Relaxed structures: R-3m Bi(01-12) on Fm-3m BaSe(100)

1 cell of Bi(01-12) on 1 of BaSe(100), with [01-1-1] along [011]; the film is strained by +3.3% and −2.5% in the plane and +0.3% along its normal. The learned potential PET-MAD placed the film on the substrate, for up to three pairs of terminations. DFT then relaxed up to 6 Å on each side of the interface, with the rest of the substrate held and the rest of the film rigid, and the same atoms of each slab alone.

The interface (Ba6Bi8Se6), relaxed in r2SCAN+rVV10:
20
Lattice="4.6734 0 0 0 4.6734 0 0 0 43.2" pbc="T T F"
Se 0.002 0.005 6.907
Ba 2.339 2.341 6.93
Ba 0.003 0.005 10.159
Se 2.338 2.343 10.165
Se 0 0 13.48
Ba 2.337 2.337 13.48
Ba 0 0 16.785
Se 2.337 2.337 16.785
Ba 2.321 2.335 20.095
Se 4.657 4.672 20.107
Se 2.293 2.335 23.347
Ba 4.635 4.672 23.388
Bi 2.172 0.01 26.6
Bi 4.148 2.346 26.672
Bi 1.876 0.009 29.636
Bi 4.533 2.346 29.713
Bi 2.323 0.013 33.102
Bi 4.332 2.353 33.118
Bi 2.053 0.015 36.143
Bi 0.072 2.35 36.187

The strained slab of R-3m Bi(01-12) alone (Bi8), relaxed in r2SCAN+rVV10:
8
Lattice="4.6734 0 0 0 4.6734 0 0 0 23.04" pbc="T T F"
Bi 2.356 0.002 6.788
Bi 4.333 2.339 6.821
Bi 2.027 0.003 9.831
Bi 0.015 2.339 9.874
Bi 2.617 0.014 13.242
Bi 4.626 2.353 13.258
Bi 2.347 0.016 16.283
Bi 0.367 2.351 16.327
